Relaxed surfaces of CaNb3O6 (Immm)

Miller indices refer to the conventional cell with roughly a = 6.7 Å, b = 7.1 Å, c = 10.3 Å. A slab's termination, or an adsorbate's site, needn't be the most stable one. Unless it was free, the lattice is the bulk crystal's, which may come from another functional.

A (112) slab (8 Ca, 24 Nb and 48 O atoms), relaxed in r2SCAN+rVV10 with the first 30 atoms held:
80
Lattice="7.0642 0 0 -0.37 9.7103 0 0 0 29.6876" pbc="T T F"
O 0.267 2.338 12.707
Nb 2.098 8.384 12.756
O 0.423 9.471 12.805
O 3.897 0.117 12.997
Ca 5.53 8.262 13.046
Nb 1.883 3.514 13.135
Nb 5.883 3.657 13.234
O 3.94 4.236 13.208
O 0.596 6.881 13.237
O 3.547 7.025 13.278
O 2.38 2.118 14.558
O 5.332 2.261 14.599
O 1.988 4.907 14.628
Nb 0.044 5.486 14.602
Nb 4.044 5.629 14.702
Ca 0.398 0.88 14.791
O 2.031 9.025 14.839
O 5.135 9.382 15.031
Nb 3.829 0.758 15.08
O 5.661 6.805 15.129
O 3.422 7.051 16.231
Nb 5.624 3.387 16.281
O 3.948 4.474 16.329
O -0.012 4.831 16.521
Ca 1.991 3.265 16.57
Nb 5.039 8.227 16.659
O 0.031 8.949 16.732
O 4.121 1.884 16.761
O 0.009 2.028 16.802
Nb 1.975 8.37 16.758
O 2.719 2.347 7.684
O 5.759 2.634 7.702
Ca 0.734 1.081 7.838
O 2.487 9.5 7.889
O 5.375 9.632 8.001
Nb 4.171 1.276 8.2
Nb 5.906 3.783 9.248
O 4.364 4.771 9.172
O 0.269 5.026 9.317
O 3.925 7.515 9.308
Ca 2.272 3.722 9.407
Nb 2.391 8.724 9.695
Nb 5.397 8.665 9.684
O 0.395 9.245 9.657
O 0.377 2.291 9.802
O 4.467 2.285 9.869
O 5.952 7.16 11.022
O 1.798 7.288 11.048
Nb 3.941 0.82 11.137
O 5.904 0.227 11.209
Nb 0.889 0.955 11.18
Ca 3.948 5.916 11.15
O 5.912 4.325 11.321
O 1.971 4.676 11.485
Nb 0.297 5.766 11.508
O 2.492 2.104 11.656
O 1.4 6.903 18.052
O 5.532 6.88 18.138
Nb 3.566 0.472 18.158
Ca 3.573 5.678 18.218
O 5.141 9.61 18.178
Nb 0.482 0.605 18.253
O 5.502 4.07 18.317
O 1.674 4.354 18.624
Nb -0.076 5.481 18.649
O 2.074 1.765 18.689
O 6.801 2.06 19.664
Nb 1.684 8.084 19.671
O 0.118 9.233 19.941
O 3.105 9.368 20.024
Nb 5.253 3.328 20.125
Nb 1.283 3.22 20.155
Ca 5.168 8.046 20.197
O 0.201 6.684 20.304
O 3.07 6.677 20.275
O 3.369 3.194 20.841
Nb 6.552 5.132 21.406
Nb 3.546 5.17 21.411
O 1.468 4.568 21.625
O 5.049 6.258 22.044

A (134) slab (16 Ca, 48 Nb and 96 O atoms, net moment 1.9 μB), relaxed in r2SCAN+rVV10 with the first 70 atoms held:
160
Lattice="7.0642 0 0 -1.1233 20.3934 0 0 0 29.235" pbc="T T F"
Nb 3.583 11.291 11.742
Ca 0.781 1.394 11.833
Nb 0.519 11.46 11.786
O 2.135 12.711 11.781
O 4.331 5.298 12.035
O 5.527 10.757 11.967
Nb 4.213 1.379 12.146
O 0.371 5.699 12.091
Nb 6.007 4.261 12.364
O 1.661 20.335 12.419
O 5.888 0.343 12.476
O 3.57 15.277 12.544
Ca 2.374 4.247 12.678
O -0.103 13.323 12.73
Nb 1.513 14.574 12.725
Nb 5.514 14.743 12.769
O 5.919 8.116 12.865
O 1.806 8.264 12.854
O 4.504 3.017 13.335
O 0.392 3.166 13.324
Nb -0.326 16.932 13.42
Ca 3.937 7.035 13.511
Nb 3.674 17.1 13.464
O 5.291 18.352 13.459
O 1.618 16.398 13.645
O 0.423 10.939 13.713
Nb 0.304 7.02 13.824
O 3.527 11.339 13.769
Nb 2.098 9.902 14.042
O 5.939 5.583 14.097
O 0.784 0.525 14.222
O 1.979 5.983 14.154
Ca 5.53 9.888 14.356
O 3.052 18.963 14.408
Nb 4.669 20.215 14.403
Nb 1.605 20.384 14.447
O 2.01 13.756 14.543
O 4.962 13.905 14.532
O 0.596 8.658 15.013
O 3.547 8.807 15.002
Nb 3.953 2.179 15.098
Nb 0.889 2.348 15.142
O 2.505 3.6 15.137
Ca 0.028 12.675 15.189
O 5.897 1.645 15.323
O 3.578 16.58 15.391
O -0.382 16.98 15.447
Nb 3.459 12.661 15.502
Nb 5.254 15.543 15.72
O 2.031 11.224 15.775
O 5.135 11.624 15.832
O 3.94 6.165 15.9
Ca 1.621 15.528 16.034
O 0.267 4.211 16.086
Nb 1.883 5.463 16.081
Nb 5.883 5.631 16.125
O 5.166 19.397 16.221
O 1.053 19.546 16.21
O 3.751 14.299 16.691
O -0.361 14.447 16.68
Nb 0.044 7.82 16.776
Nb 4.044 7.989 16.82
O 5.661 9.24 16.815
Ca 3.183 18.316 16.867
O 1.988 7.286 17.001
O 0.793 1.827 17.068
O 3.897 2.228 17.125
Nb -0.45 18.302 17.18
Nb 2.468 0.79 17.398
O 5.186 16.864 17.453
O 3.681 17.472 7.133
O 0.183 18.946 7.443
O 6.457 0.1 7.789
Nb 2.084 18.375 7.847
O 5.386 11.915 7.897
Nb 5.141 18.461 7.905
O 2.331 11.57 8.003
O 3.074 1.632 8.315
Nb 1.529 0.282 8.486
Nb 4.589 0.076 8.586
Ca 0.343 10.456 8.584
O 3.977 14.437 8.596
O -0.096 14.652 8.661
Nb 3.773 10.721 8.857
O 4.575 4.084 9.041
Nb 5.509 13.471 8.975
O 2.478 9.204 9.066
O 5.364 9.475 9.099
Ca 1.911 13.443 9.2
O 0.797 2.083 9.415
Nb 2.522 3.321 9.388
O 5.61 17.264 9.425
O 1.513 17.375 9.427
Nb 6.472 3.519 9.525
O 2.577 5.31 9.895
O -0.003 12.252 10.033
Nb 0.626 5.641 10.115
O 6.162 7.047 10.112
O 4.1 12.256 10.063
Nb 4.663 5.763 10.164
Ca 3.603 16.12 10.152
O -0.133 19.977 10.252
Nb -0.078 16.079 10.4
O 4.32 0.092 10.491
Nb 1.685 19.042 10.646
O 5.516 14.706 10.747
O 0.416 9.622 10.842
O 1.614 15.111 10.784
O 3.871 7.688 11.023
Nb 5.455 8.927 11.001
Nb 2.397 9.094 11.034
Ca 5.149 18.908 11.132
O 2.797 2.539 11.181
O 5.73 2.604 11.194
O 0.231 17.732 11.614
O 3.162 17.899 11.652
O 0.033 11.808 17.558
O 1.291 17.233 17.581
O 3.433 9.837 17.685
Ca 5.879 0.778 17.834
O 2.408 4.661 17.814
O 5.36 4.785 17.848
Nb 5.037 11.065 17.78
Nb 1.976 11.232 17.763
O -0.16 19.981 18.366
O 2.729 20.035 18.383
Nb 3.167 13.419 18.505
Nb 0.109 13.588 18.536
O 1.689 14.819 18.51
Ca 0.469 3.502 18.617
O 4.018 7.471 18.712
O 5.146 12.903 18.708
O -0.006 7.837 18.772
Nb 3.935 3.492 18.887
O 2.5 2.325 19.231
O 5.487 2.549 19.232
Nb 5.692 6.299 19.174
Ca 2.069 6.377 19.393
O 1.468 10.241 19.436
O -0.613 15.419 19.394
Nb 0.927 16.694 19.431
Nb 4.909 16.805 19.384
O 5.546 10.262 19.509
O 0.067 5.365 19.841
O 4.07 5.062 19.987
Nb -0.864 18.944 19.962
Nb 3.178 18.942 19.974
O 3.009 16.89 20.107
O 1.125 18.484 20.318
O 4.681 20.104 20.347
Ca 3.689 9.029 20.394
O 0.201 13.023 20.426
Nb 0.062 8.999 20.543
O 3.079 13.286 20.467
Nb 1.784 11.756 20.664
O 5.679 7.836 20.899
O 1.604 8.059 20.93
Ca 5.216 12.051 20.96
O 3.23 10.925 21.523
O 0.193 10.583 21.606

A (134) slab (16 Ca, 48 Nb and 96 O atoms, net moment 1.6 μB), relaxed in r2SCAN+rVV10 with the first 70 atoms held:
160
Lattice="7.0642 0 0 -1.1233 20.3934 0 0 0 29.235" pbc="T T F"
Nb 3.583 11.291 11.742
Ca 0.781 1.394 11.833
Nb 0.519 11.46 11.786
O 2.135 12.711 11.781
O 4.331 5.298 12.035
O 5.527 10.757 11.967
Nb 4.213 1.379 12.146
O 0.371 5.699 12.091
Nb 6.007 4.261 12.364
O 1.661 20.335 12.419
O 5.888 0.343 12.476
O 3.57 15.277 12.544
Ca 2.374 4.247 12.678
O -0.103 13.323 12.73
Nb 1.513 14.574 12.725
Nb 5.514 14.743 12.769
O 5.919 8.116 12.865
O 1.806 8.264 12.854
O 4.504 3.017 13.335
O 0.392 3.166 13.324
Nb -0.326 16.932 13.42
Ca 3.937 7.035 13.511
Nb 3.674 17.1 13.464
O 5.291 18.352 13.459
O 1.618 16.398 13.645
O 0.423 10.939 13.713
Nb 0.304 7.02 13.824
O 3.527 11.339 13.769
Nb 2.098 9.902 14.042
O 5.939 5.583 14.097
O 0.784 0.525 14.222
O 1.979 5.983 14.154
Ca 5.53 9.888 14.356
O 3.052 18.963 14.408
Nb 4.669 20.215 14.403
Nb 1.605 20.384 14.447
O 2.01 13.756 14.543
O 4.962 13.905 14.532
O 0.596 8.658 15.013
O 3.547 8.807 15.002
Nb 3.953 2.179 15.098
Nb 0.889 2.348 15.142
O 2.505 3.6 15.137
Ca 0.028 12.675 15.189
O 5.897 1.645 15.323
O 3.578 16.58 15.391
O -0.382 16.98 15.447
Nb 3.459 12.661 15.502
Nb 5.254 15.543 15.72
O 2.031 11.224 15.775
O 5.135 11.624 15.832
O 3.94 6.165 15.9
Ca 1.621 15.528 16.034
O 0.267 4.211 16.086
Nb 1.883 5.463 16.081
Nb 5.883 5.631 16.125
O 5.166 19.397 16.221
O 1.053 19.546 16.21
O 3.751 14.299 16.691
O -0.361 14.447 16.68
Nb 0.044 7.82 16.776
Nb 4.044 7.989 16.82
O 5.661 9.24 16.815
Ca 3.183 18.316 16.867
O 1.988 7.286 17.001
O 0.793 1.827 17.068
O 3.897 2.228 17.125
Nb -0.45 18.302 17.18
Nb 2.468 0.79 17.398
O 5.186 16.864 17.453
O 3.68 17.487 7.127
O 0.183 18.959 7.443
O 6.472 0.114 7.786
Nb 2.082 18.385 7.842
O 5.391 11.924 7.892
Nb 5.14 18.473 7.905
O 2.33 11.574 8
O 3.061 1.652 8.325
Nb 1.517 0.302 8.478
Nb 4.593 0.069 8.582
Ca 0.34 10.466 8.581
O 3.975 14.44 8.596
O -0.096 14.657 8.668
Nb 3.766 10.72 8.859
Nb 5.506 13.47 8.974
O 4.544 4.092 9.062
O 2.471 9.201 9.064
O 5.365 9.481 9.089
Ca 1.911 13.445 9.201
O 0.771 2.097 9.429
Nb 2.494 3.321 9.393
O 5.61 17.272 9.428
O 1.511 17.382 9.423
Nb 6.452 3.538 9.538
O 2.539 5.306 9.969
O -0.002 12.254 10.035
Nb 0.59 5.686 10.13
O 6.165 7.057 10.061
O 4.108 12.257 10.066
Ca 3.607 16.12 10.15
Nb 4.647 5.767 10.166
O -0.11 19.99 10.254
Nb -0.079 16.078 10.397
O 4.298 0.099 10.488
O 5.513 14.709 10.748
Nb 1.695 19.035 10.65
O 0.414 9.625 10.844
O 1.616 15.118 10.783
O 3.877 7.687 11.006
Nb 5.449 8.945 10.997
Nb 2.395 9.095 11.034
Ca 5.159 18.909 11.13
O 2.785 2.542 11.192
O 5.711 2.598 11.195
O 0.234 17.734 11.614
O 3.163 17.904 11.648
O 0.029 11.82 17.565
O 1.321 17.268 17.59
Ca 5.839 0.828 17.708
O 3.431 9.84 17.687
O 2.407 4.657 17.816
O 5.358 4.78 17.85
Nb 5.035 11.071 17.783
Nb 1.97 11.236 17.763
O -0.236 19.965 18.392
O 2.725 20.056 18.421
Nb 3.156 13.425 18.503
Nb 0.101 13.609 18.549
O 1.681 14.832 18.505
Ca 0.467 3.5 18.628
O 4.015 7.464 18.716
O 5.137 12.909 18.711
O -0.004 7.837 18.771
Nb 3.937 3.489 18.892
O 2.498 2.32 19.229
O 5.486 2.52 19.223
Nb 5.695 6.305 19.17
Ca 2.067 6.375 19.395
O 1.46 10.247 19.434
O -0.625 15.441 19.449
Nb 0.903 16.713 19.427
Nb 4.881 16.907 19.362
O 5.542 10.268 19.51
O 0.064 5.363 19.846
O 4.067 5.046 19.994
Nb 3.215 18.942 20.004
Nb -0.796 19.017 20.013
O 2.99 16.911 20.147
Ca 3.686 9.035 20.387
O 0.195 13.027 20.435
O 1.11 18.476 20.427
Nb 0.061 9.004 20.544
O 3.069 13.292 20.466
Nb 1.779 11.762 20.663
O 4.697 19.976 20.685
O 5.677 7.839 20.896
O 1.603 8.062 20.929
Ca 5.207 12.06 20.958
O 3.225 10.93 21.524
O 0.19 10.584 21.609

A (103) slab (16 Ca, 48 Nb and 96 O atoms), relaxed in r2SCAN+rVV10:
160
Lattice="11.7941 0 0 4.2262 13.4688 0 0 0 30.3973" pbc="T T F"
O 5.633 5.625 7.596
O 7.746 12.359 7.596
Nb 3.504 0.53 8.637
O 1.655 1.029 8.646
Nb 4.69 4.301 8.642
O 2.887 4.946 8.641
Nb 5.617 7.265 8.637
O 3.768 7.764 8.646
Nb 6.803 11.036 8.642
O 5 11.68 8.641
O 3.875 2.484 9.059
O 5.988 9.218 9.059
Ca 1.622 3.194 9.756
Ca 3.735 9.928 9.756
O 4.626 0.119 10.134
O 5.845 3.994 10.14
Nb 3.175 6.397 10.062
O 6.739 6.854 10.134
O 7.958 10.729 10.14
Nb 5.288 13.131 10.062
O 11.345 3.815 10.593
O 13.458 10.549 10.593
O 0.423 1.333 11.031
O 1.713 5.38 11.027
O 2.536 8.067 11.031
O 3.826 12.114 11.027
Nb 5.397 5.703 11.178
Nb 7.51 12.437 11.178
Ca 4.65 2.237 11.308
Ca 6.763 8.972 11.308
O 8.768 3.111 11.736
O 9.619 5.929 11.734
O 10.881 9.846 11.736
O 11.733 12.663 11.734
Nb 10.582 2.465 11.814
Nb 11.488 5.42 11.805
Nb 12.695 9.199 11.814
Nb 13.601 12.154 11.805
O 2.547 2.893 11.987
O 4.66 9.627 11.987
O 9.724 0.646 12.291
O 11.837 7.38 12.291
Nb 1.708 1.126 12.638
Nb 2.87 4.828 12.636
Nb 3.822 7.86 12.638
Nb 4.983 11.562 12.636
O 3.586 0.326 12.656
O 4.869 4.424 12.664
O 5.699 7.06 12.656
O 6.982 11.158 12.664
Ca 7.576 1.323 12.918
Ca 9.689 8.057 12.918
Nb 8.928 4.604 13.106
Nb 11.041 11.338 13.106
O 11.787 2.239 13.389
O 12.657 4.865 13.372
O 13.9 8.973 13.389
O 14.77 11.599 13.372
O 5.428 2.006 13.504
O 7.541 8.74 13.504
O 2.823 6.51 13.716
O 4.936 13.244 13.716
O 7.444 3.604 14.078
O 8.278 6.256 14.087
O 9.557 10.338 14.078
O 10.391 12.991 14.087
Nb 11.118 3.93 14.339
Nb 13.231 10.664 14.339
Ca 10.396 0.439 14.515
Ca 12.509 7.173 14.515
Nb 4.448 0.657 14.636
O 2.547 1.422 14.625
Nb 5.389 3.668 14.648
O 3.385 4.091 14.619
Nb 6.561 7.391 14.636
O 4.66 8.156 14.625
Nb 7.502 10.402 14.648
O 5.498 10.826 14.619
O 8.241 1.12 15.129
O 10.354 7.855 15.129
O 5.667 5.614 15.269
O 7.78 12.348 15.269
Nb 8.519 3.066 15.749
Nb 10.632 9.801 15.749
O 10.523 2.643 15.778
O 11.361 5.312 15.772
Nb 9.459 6.078 15.762
O 12.636 9.378 15.778
O 13.474 12.047 15.772
Nb 11.572 12.812 15.762
Ca 3.512 6.296 15.882
Ca 5.625 13.03 15.882
Nb 2.79 2.805 16.059
Nb 4.903 9.539 16.059
O 5.629 0.478 16.311
O 6.463 3.131 16.319
O 7.742 7.212 16.311
O 8.576 9.865 16.319
O 11.084 0.225 16.681
O 13.197 6.959 16.681
O 8.479 4.729 16.893
O 10.592 11.463 16.893
O 1.25 1.87 17.025
O 2.121 4.496 17.009
O 3.363 8.604 17.025
O 4.234 11.23 17.009
Nb 4.979 2.13 17.292
Nb 7.092 8.865 17.292
Ca 6.332 5.412 17.479
Ca 8.445 12.146 17.479
O 9.038 2.31 17.734
O 10.321 6.408 17.741
O 11.151 9.045 17.734
O 12.434 13.143 17.741
Nb 11.037 1.907 17.761
Nb 12.199 5.609 17.76
Nb 13.151 8.641 17.761
Nb 14.312 12.343 17.76
O 4.184 6.089 18.106
O 6.297 12.823 18.106
O 11.36 3.841 18.411
O 13.473 10.576 18.411
Nb 2.419 1.315 18.592
Nb 3.325 4.27 18.584
Nb 4.532 8.049 18.592
Nb 5.438 11.004 18.584
O 4.288 0.806 18.663
O 5.139 3.623 18.662
O 6.401 7.54 18.663
O 7.252 10.358 18.662
Ca 9.257 4.497 19.089
Ca 11.37 11.232 19.089
Nb 8.51 1.032 19.22
Nb 10.623 7.766 19.22
O 12.194 1.355 19.37
O 13.485 5.402 19.366
O 14.307 8.089 19.37
O 15.598 12.136 19.366
O 2.562 2.92 19.805
O 4.675 9.654 19.805
Nb 10.733 0.338 20.335
O 8.062 2.74 20.258
O 9.282 6.615 20.263
Nb 12.846 7.072 20.335
O 10.175 9.475 20.258
O 11.395 13.35 20.263
Ca 12.285 3.541 20.642
Ca 14.398 10.275 20.642
O 10.032 4.251 21.339
O 12.146 10.985 21.339
O 11.02 1.789 21.756
Nb 9.217 2.433 21.756
O 12.252 5.705 21.751
Nb 10.403 6.204 21.76
O 13.134 8.523 21.756
Nb 11.33 9.167 21.756
O 14.365 12.439 21.751
Nb 12.516 12.938 21.76
O 8.274 1.11 22.801
O 10.387 7.844 22.801

A (111) slab (20 Ca, 60 Nb and 120 O atoms), relaxed in r2SCAN+rVV10:
200
Lattice="9.7173 0 0 0.5379 22.6934 0 0 0 29.0894" pbc="T T F"
O 4.788 8.891 7.604
O 9.916 20.237 7.604
Nb 5.821 7.576 8.42
Nb 1.232 18.922 8.42
O 4.663 5.996 8.579
O 9.791 17.343 8.579
O 9.564 0.084 8.862
O 4.974 11.43 8.862
Ca 5.616 3.98 9.121
Ca 1.026 15.326 9.121
Nb 4.071 9.697 9.301
Nb 9.198 21.044 9.301
O 2.661 8.091 9.39
O 7.789 19.438 9.39
O 6.977 2.211 9.588
O 2.388 13.557 9.588
O 4.386 2.2 9.841
O 7.094 7.857 9.766
O 9.513 13.547 9.841
O 2.504 19.204 9.766
Nb 3.772 6.789 10.215
Nb 8.899 18.136 10.215
O 2.62 10.732 10.35
O 7.748 22.078 10.35
Nb 0.814 0.242 10.46
Nb 5.862 1.035 10.539
Nb 5.942 11.589 10.46
Nb 1.273 12.382 10.539
O 6.851 4.915 10.799
O 9.74 10.839 10.78
O 2.262 16.262 10.799
O 5.15 22.186 10.78
O 4.212 4.75 10.907
O 9.339 16.097 10.907
Ca 1.062 8.775 11.093
Nb 5.882 8.785 11.062
Nb 1.292 20.132 11.062
Ca 6.19 20.121 11.093
O 7.226 10.244 11.22
O 2.636 21.591 11.22
Ca 8.141 3.181 11.318
Ca 3.551 14.528 11.318
O 2.334 1.424 11.523
O 7.461 12.771 11.523
O 9.413 1.397 11.563
Nb 3.675 2.911 11.555
O 4.824 12.743 11.563
Nb 8.803 14.258 11.555
O 5.131 7.018 11.714
O 0.541 18.364 11.714
O 2.346 6.786 11.759
O 7.473 18.133 11.759
O 9.416 6.896 11.936
O 4.826 18.242 11.936
Nb 3.826 10.954 12.041
Nb 8.954 22.301 12.041
O 6.904 1.204 12.206
O 2.314 12.55 12.206
Nb 5.747 5.078 12.292
Nb 8.624 11.305 12.349
Nb 1.157 16.425 12.292
Nb 4.034 22.651 12.349
O 2.317 3.944 12.68
Nb 0.995 5.707 12.739
O 7.445 15.29 12.68
Nb 6.123 17.054 12.739
O 5.104 9.484 12.855
O 0.515 20.831 12.855
O 9.427 4.201 12.958
O 9.26 9.397 13.014
O 2.278 9.677 13.013
O 4.838 15.548 12.958
O 4.671 20.744 13.014
O 7.405 21.024 13.013
Nb 5.457 2.152 13.292
O 6.821 3.654 13.308
Nb 0.868 13.498 13.292
O 2.231 15.001 13.308
Ca 0.846 2.132 13.414
Ca 5.974 13.478 13.414
Ca 3.526 7.781 13.479
Ca 8.654 19.128 13.479
O 7.185 6.103 13.58
Nb 8.595 7.573 13.639
O 2.595 17.45 13.58
Nb 4.006 18.92 13.639
O 2.047 0.047 13.834
O 4.537 5.695 13.825
O 7.175 11.394 13.834
O 9.664 17.042 13.825
O 4.819 0.305 13.896
O 9.947 11.652 13.896
O 9.039 0.286 14.017
O 4.449 11.633 14.017
Nb 3.425 4.16 14.391
Nb 8.552 15.507 14.391
O 2.033 5.76 14.452
Nb 0.947 9.707 14.477
O 7.16 17.107 14.452
Nb 6.074 21.053 14.477
Nb 8.233 4.693 14.613
O 7.147 8.64 14.638
Nb 3.643 16.04 14.613
O 2.557 19.987 14.638
Nb 5.755 10.24 14.698
Nb 1.165 21.587 14.698
O 4.73 2.767 15.072
O 9.858 14.114 15.072
O 8.95 2.748 15.193
O 4.36 14.095 15.193
O 2.005 3.006 15.256
O 4.643 8.705 15.264
O 7.132 14.353 15.256
O 9.77 20.051 15.264
Nb 0.584 6.827 15.451
O 1.994 8.297 15.51
Nb 5.712 18.173 15.451
O 7.122 19.644 15.51
Ca 5.653 6.619 15.611
Ca 1.064 17.965 15.611
Ca 3.206 0.922 15.676
Ca 8.333 12.269 15.676
Nb 8.312 0.902 15.798
O 2.359 10.746 15.781
Nb 3.722 12.248 15.798
O 7.486 22.093 15.781
O 6.902 4.723 16.076
O 9.636 5.003 16.076
O 9.469 10.199 16.132
O 2.312 16.07 16.076
O 5.047 16.35 16.076
O 4.88 21.545 16.132
O 4.075 4.916 16.234
O 9.203 16.263 16.234
Nb 8.184 8.693 16.35
Nb 3.594 20.04 16.35
O 6.862 10.456 16.409
O 2.272 21.803 16.409
Nb 0.556 3.095 16.74
Nb 5.683 14.442 16.74
Nb 3.433 9.322 16.797
Nb 8.56 20.668 16.797
O 6.865 1.85 16.883
O 2.275 13.196 16.883
Nb 5.353 3.446 17.049
Nb 0.764 14.793 17.049
O 9.481 7.505 17.153
O 4.891 18.851 17.153
O 6.834 7.614 17.33
O 2.244 18.961 17.33
O 4.049 7.383 17.375
O 9.176 18.729 17.375
Nb 0.377 0.142 17.534
O 4.356 1.657 17.526
Nb 5.504 11.489 17.534
O 9.483 13.004 17.526
O 1.718 1.629 17.566
O 6.846 12.976 17.566
Ca 1.038 11.219 17.771
Ca 6.166 22.566 17.771
O 1.954 4.156 17.869
O 7.081 15.503 17.869
Nb 3.297 5.615 18.027
Ca 8.117 5.625 17.997
Ca 3.528 16.972 17.997
Nb 8.425 16.962 18.027
O 4.968 9.65 18.182
O 10.095 20.996 18.182
O 9.157 3.561 18.309
O 2.328 9.485 18.29
O 4.567 14.908 18.309
O 7.456 20.832 18.29
Nb 7.907 2.019 18.55
Nb 3.238 2.811 18.629
Nb 3.317 13.365 18.55
Nb 8.365 14.158 18.63
O 6.559 3.668 18.739
O 1.969 15.015 18.739
Nb 5.408 7.611 18.874
Nb 0.818 18.958 18.874
O 9.383 0.853 19.249
O 4.794 12.2 19.249
O 2.085 6.543 19.323
O 7.213 17.89 19.323
O 6.792 0.843 19.501
O 2.202 12.189 19.501
O 6.518 6.309 19.7
O 1.928 17.656 19.7
Nb 5.109 4.703 19.789
Nb 0.519 16.05 19.789
Ca 3.564 10.42 19.968
Ca 8.691 21.767 19.968
O 4.205 2.97 20.227
O 9.333 14.317 20.227
O 4.516 8.404 20.511
O 9.644 19.751 20.511
Nb 3.358 6.824 20.669
Nb 8.486 18.171 20.669
O 4.391 5.509 21.486
O 9.519 16.856 21.486

A (211) slab (16 Ca, 48 Nb and 96 O atoms), relaxed in r2SCAN+rVV10:
160
Lattice="12.2293 0 0 -3.633 13.6547 0 0 0 28.783" pbc="T T F"
O 8.228 5.517 7.67
O 6.606 12.14 7.783
O 10.441 3.999 8.199
O 11.555 0.872 8.54
O 9.388 8.166 8.456
Nb 8.761 4.053 8.807
O 4.096 13.124 8.824
O 5.88 6.357 8.877
Nb 7.891 6.974 8.869
O 4.577 10.273 8.852
Nb 9.735 0.081 8.96
O 6.704 3.534 9.02
Nb 6.436 10.75 8.999
O -0.356 7.056 9.079
O 8.898 1.933 9.347
O 6.95 8.79 9.432
Ca -0.534 4.954 9.798
Ca 6.543 1.365 9.901
Ca 4.607 8.087 9.92
Nb -1.685 7.859 9.971
Nb 6.004 4.928 10.133
Ca -2.524 11.583 10.085
Nb 4.122 11.754 10.156
Nb -0.116 1.151 10.304
O 4.22 0.717 10.524
O 2.416 7.55 10.585
O 9.372 4.108 10.71
O 7.546 10.926 10.66
O -0.562 2.946 10.872
O -2.49 9.549 10.886
O 5.238 3.165 11.207
Nb 8.595 5.912 11.19
O 4.512 6.015 11.151
O 3.399 10.011 11.22
O 2.724 12.902 11.156
Nb 9.759 2.087 11.261
Nb 7.817 8.866 11.336
Nb 6.733 12.723 11.306
O -1.693 6.426 11.445
O 8.729 13.142 11.443
O 1.681 1.555 11.528
O -0.132 8.435 11.59
O -1.057 12.299 11.61
O 0.785 5.505 11.681
Nb 3.599 2.135 11.842
Nb 2.64 6.081 11.841
Nb 0.819 12.913 11.797
O 7.664 2.007 11.902
O 6.961 4.917 11.921
O 5.815 8.847 11.926
Nb 1.781 8.964 11.872
O 5.124 11.718 11.938
O 2.845 3.986 12.323
O 1.02 10.818 12.351
O 9.87 0.469 12.627
O 8.093 7.306 12.581
Nb 1.639 0.04 12.92
Nb 6.323 3.117 12.91
Ca 0.479 3.418 12.857
Nb -0.192 6.892 12.913
Ca -1.327 10.176 12.861
Ca 5.704 6.766 12.998
Nb 4.457 9.947 12.963
Ca 3.876 13.627 13.014
O 10.309 2.842 13.222
O 8.404 9.671 13.234
O 3.312 6.123 13.719
O 1.488 12.941 13.703
O 0.25 1.235 13.906
O 5.418 4.602 13.927
O -1.589 8.064 13.922
O 3.597 11.46 13.914
O -0.775 5.18 13.984
O -2.591 11.982 13.979
Nb 4.294 1.106 14.114
Nb 2.466 7.938 14.159
O 6.253 1.681 14.342
Nb 3.537 4.036 14.271
Nb 1.719 10.88 14.281
O 7.839 3.632 14.389
O 4.413 8.507 14.394
O 6 10.458 14.441
Nb 10.533 1.26 14.502
Nb 8.716 8.103 14.512
Nb 9.786 4.201 14.624
Nb 7.958 11.033 14.669
O 2.614 0.158 14.804
O 0.798 6.959 14.799
O 8.656 0.679 14.869
O 1.612 4.075 14.861
O 6.834 7.537 14.857
O -0.227 10.905 14.877
O 8.941 6.016 15.064
O 7.131 12.853 15.08
O 3.849 2.469 15.549
O 1.944 9.297 15.561
Nb 7.795 2.192 15.82
Ca 6.548 5.374 15.785
Ca 4.743 12.167 15.769
Ca 1.35 1.964 15.922
Nb 0.215 5.247 15.87
Ca -0.456 8.721 15.926
Nb 5.93 9.022 15.873
Nb -1.615 12.1 15.863
O 4.16 4.833 16.202
O 2.382 11.67 16.156
O 11.233 1.322 16.432
O 9.407 8.153 16.46
O 7.128 0.421 16.845
Nb 10.471 3.175 16.911
O 6.438 3.292 16.857
Nb 9.613 6.058 16.942
O 5.291 7.222 16.862
Nb 8.653 10.004 16.941
O 4.589 10.132 16.881
Nb 7.8 12.881 16.986
O -0.762 6.634 17.102
O 0.155 3.704 17.193
O -2.553 13.495 17.173
O 1.716 5.714 17.338
O -1.658 10.584 17.255
O -0.109 12.652 17.34
Nb 4.436 3.273 17.447
Nb 2.493 10.053 17.522
Nb 1.887 13.071 17.477
O 8.853 2.128 17.563
O 7.74 6.124 17.632
Nb 3.658 6.227 17.593
O 7.015 8.974 17.577
O 5.895 12.892 17.628
O 2.514 2.591 17.897
O 0.585 9.193 17.911
O 4.707 1.213 18.123
O 2.881 8.032 18.073
O 9.837 4.589 18.198
O 8.032 11.422 18.259
Nb 0.139 10.988 18.479
Nb 8.131 0.386 18.627
Nb 6.248 7.211 18.65
Ca 2.547 0.556 18.698
Nb 1.709 4.281 18.812
Ca 7.645 4.052 18.863
Ca 5.709 10.775 18.882
Ca 0.557 7.185 18.985
O 5.302 3.349 19.351
O 3.354 10.206 19.436
O 0.379 5.083 19.704
Nb 5.817 1.389 19.784
O 5.548 8.605 19.763
Nb 2.518 12.058 19.823
O 7.676 1.867 19.931
Nb 4.362 5.165 19.914
O 6.372 5.783 19.906
Nb 3.491 8.086 19.976
O 4.523 12.67 19.959
O 0.698 11.267 20.243
O 2.865 3.973 20.327
O 1.812 8.14 20.584
O 5.646 -0.001 21
O 4.024 6.622 21.113
